Relaxed structures from a DFT study of CHCCHC adsorbed on Ir(111)

They can include metastable forms and reference structures, such as a clean host or a free molecule. Learned potentials proposed many of the starting structures, and made any amorphous part.

A slab (C4H2Ir96), relaxed in rev-vdW-DF2 with the first 64 atoms held:
102
Lattice="10.9144 0 0 -5.4572 9.4522 0 0 0 27.5" pbc="T T F"
Ir 1.364 0.788 6
Ir 4.093 0.788 6
Ir 6.822 0.788 6
Ir 9.55 0.788 6
Ir 0 3.151 6
Ir 2.729 3.151 6
Ir 5.457 3.151 6
Ir 8.186 3.151 6
Ir -1.364 5.514 6
Ir 1.364 5.514 6
Ir 4.093 5.514 6
Ir 6.822 5.514 6
Ir -2.729 7.877 6
Ir 0 7.877 6
Ir 2.729 7.877 6
Ir 5.457 7.877 6
Ir 0 0 8.228
Ir 2.729 0 8.228
Ir 5.457 0 8.228
Ir 8.186 0 8.228
Ir -1.364 2.363 8.228
Ir 1.364 2.363 8.228
Ir 4.093 2.363 8.228
Ir 6.822 2.363 8.228
Ir -2.729 4.726 8.228
Ir 0 4.726 8.228
Ir 2.729 4.726 8.228
Ir 5.457 4.726 8.228
Ir -4.093 7.089 8.228
Ir -1.364 7.089 8.228
Ir 1.364 7.089 8.228
Ir 4.093 7.089 8.228
Ir 0 1.575 10.456
Ir 2.729 1.575 10.456
Ir 5.457 1.575 10.456
Ir 8.186 1.575 10.456
Ir -1.364 3.938 10.456
Ir 1.364 3.938 10.456
Ir 4.093 3.938 10.456
Ir 6.822 3.938 10.456
Ir -2.729 6.301 10.456
Ir 0 6.301 10.456
Ir 2.729 6.301 10.456
Ir 5.457 6.301 10.456
Ir -4.093 8.665 10.456
Ir -1.364 8.665 10.456
Ir 1.364 8.665 10.456
Ir 4.093 8.665 10.456
Ir 1.364 0.788 12.684
Ir 4.093 0.788 12.684
Ir 6.822 0.788 12.684
Ir 9.55 0.788 12.684
Ir 0 3.151 12.684
Ir 2.729 3.151 12.684
Ir 5.457 3.151 12.684
Ir 8.186 3.151 12.684
Ir -1.364 5.514 12.684
Ir 1.364 5.514 12.684
Ir 4.093 5.514 12.684
Ir 6.822 5.514 12.684
Ir -2.729 7.877 12.684
Ir 0 7.877 12.684
Ir 2.729 7.877 12.684
Ir 5.457 7.877 12.684
Ir 6.81 2.344 14.928
Ir 1.368 2.365 14.879
Ir 4.09 2.357 14.878
Ir 9.542 2.355 14.892
Ir 0.002 4.734 14.897
Ir 2.731 4.713 14.907
Ir 5.449 4.704 14.913
Ir 8.179 4.731 14.894
Ir -4.091 7.09 14.899
Ir -1.361 7.105 14.904
Ir 1.367 7.096 14.91
Ir 4.096 7.079 14.887
Ir -5.454 9.447 14.902
Ir 0.011 9.446 14.898
Ir 2.727 9.441 14.896
Ir -2.702 9.451 14.924
Ir -0.006 1.568 17.08
Ir 2.624 1.554 17.124
Ir 8.226 1.565 17.073
Ir -1.367 3.925 17.078
Ir 1.319 3.95 17.068
Ir 6.871 3.951 17.078
Ir 0.002 6.249 17.066
Ir -2.726 6.301 17.078
Ir 2.764 6.276 17.087
Ir 5.469 6.288 17.084
Ir -4.102 8.649 17.087
Ir 4.105 8.649 17.079
Ir 5.546 1.598 17.157
Ir 4.087 3.992 17.205
Ir 1.436 8.6 17.187
Ir -1.39 8.644 17.265
C 3.942 2.374 18.368
C 4.941 0.261 18.779
C 0.24 8.534 18.822
C 4.793 1.599 19.242
H 0.263 7.824 19.653
H 5.386 2.021 20.059

A slab (C4H2Ir96), relaxed in rev-vdW-DF2 with the first 64 atoms held:
102
Lattice="10.9144 0 0 -5.4572 9.4522 0 0 0 27.5" pbc="T T F"
Ir 1.364 0.788 6
Ir 4.093 0.788 6
Ir 6.822 0.788 6
Ir 9.55 0.788 6
Ir 0 3.151 6
Ir 2.729 3.151 6
Ir 5.457 3.151 6
Ir 8.186 3.151 6
Ir -1.364 5.514 6
Ir 1.364 5.514 6
Ir 4.093 5.514 6
Ir 6.822 5.514 6
Ir -2.729 7.877 6
Ir 0 7.877 6
Ir 2.729 7.877 6
Ir 5.457 7.877 6
Ir 0 0 8.228
Ir 2.729 0 8.228
Ir 5.457 0 8.228
Ir 8.186 0 8.228
Ir -1.364 2.363 8.228
Ir 1.364 2.363 8.228
Ir 4.093 2.363 8.228
Ir 6.822 2.363 8.228
Ir -2.729 4.726 8.228
Ir 0 4.726 8.228
Ir 2.729 4.726 8.228
Ir 5.457 4.726 8.228
Ir -4.093 7.089 8.228
Ir -1.364 7.089 8.228
Ir 1.364 7.089 8.228
Ir 4.093 7.089 8.228
Ir 0 1.575 10.456
Ir 2.729 1.575 10.456
Ir 5.457 1.575 10.456
Ir 8.186 1.575 10.456
Ir -1.364 3.938 10.456
Ir 1.364 3.938 10.456
Ir 4.093 3.938 10.456
Ir 6.822 3.938 10.456
Ir -2.729 6.301 10.456
Ir 0 6.301 10.456
Ir 2.729 6.301 10.456
Ir 5.457 6.301 10.456
Ir -4.093 8.665 10.456
Ir -1.364 8.665 10.456
Ir 1.364 8.665 10.456
Ir 4.093 8.665 10.456
Ir 1.364 0.788 12.684
Ir 4.093 0.788 12.684
Ir 6.822 0.788 12.684
Ir 9.55 0.788 12.684
Ir 0 3.151 12.684
Ir 2.729 3.151 12.684
Ir 5.457 3.151 12.684
Ir 8.186 3.151 12.684
Ir -1.364 5.514 12.684
Ir 1.364 5.514 12.684
Ir 4.093 5.514 12.684
Ir 6.822 5.514 12.684
Ir -2.729 7.877 12.684
Ir 0 7.877 12.684
Ir 2.729 7.877 12.684
Ir 5.457 7.877 12.684
Ir 8.187 0.013 14.898
Ir -1.364 2.364 14.897
Ir 1.369 2.364 14.89
Ir 4.105 2.369 14.895
Ir 6.831 2.37 14.912
Ir -2.716 4.72 14.896
Ir 0.007 4.731 14.876
Ir 2.734 4.734 14.893
Ir 5.475 4.735 14.924
Ir -1.386 7.065 14.939
Ir 1.36 7.092 14.904
Ir 4.097 7.094 14.899
Ir 6.818 7.073 14.899
Ir -2.726 9.439 14.891
Ir 5.457 9.446 14.902
Ir 0.004 9.451 14.899
Ir 0.07 1.544 17.075
Ir 5.43 1.545 17.079
Ir 2.755 1.571 17.076
Ir -1.268 3.892 17.14
Ir 1.371 3.943 17.075
Ir 4.056 3.929 17.075
Ir 0.01 6.281 17.08
Ir 2.731 6.301 17.077
Ir -4.079 8.703 17.071
Ir -1.349 8.655 17.079
Ir 1.372 8.672 17.078
Ir 4.082 8.678 17.074
Ir 8.223 1.516 17.224
Ir 6.738 3.911 17.18
Ir 5.401 6.331 17.187
Ir -2.683 6.325 17.271
C 8.339 3.117 18.419
C 7.339 5.242 18.789
C 6.615 6.434 18.816
C 7.469 3.901 19.256
H 6.595 7.156 19.637
H 6.865 3.497 20.074
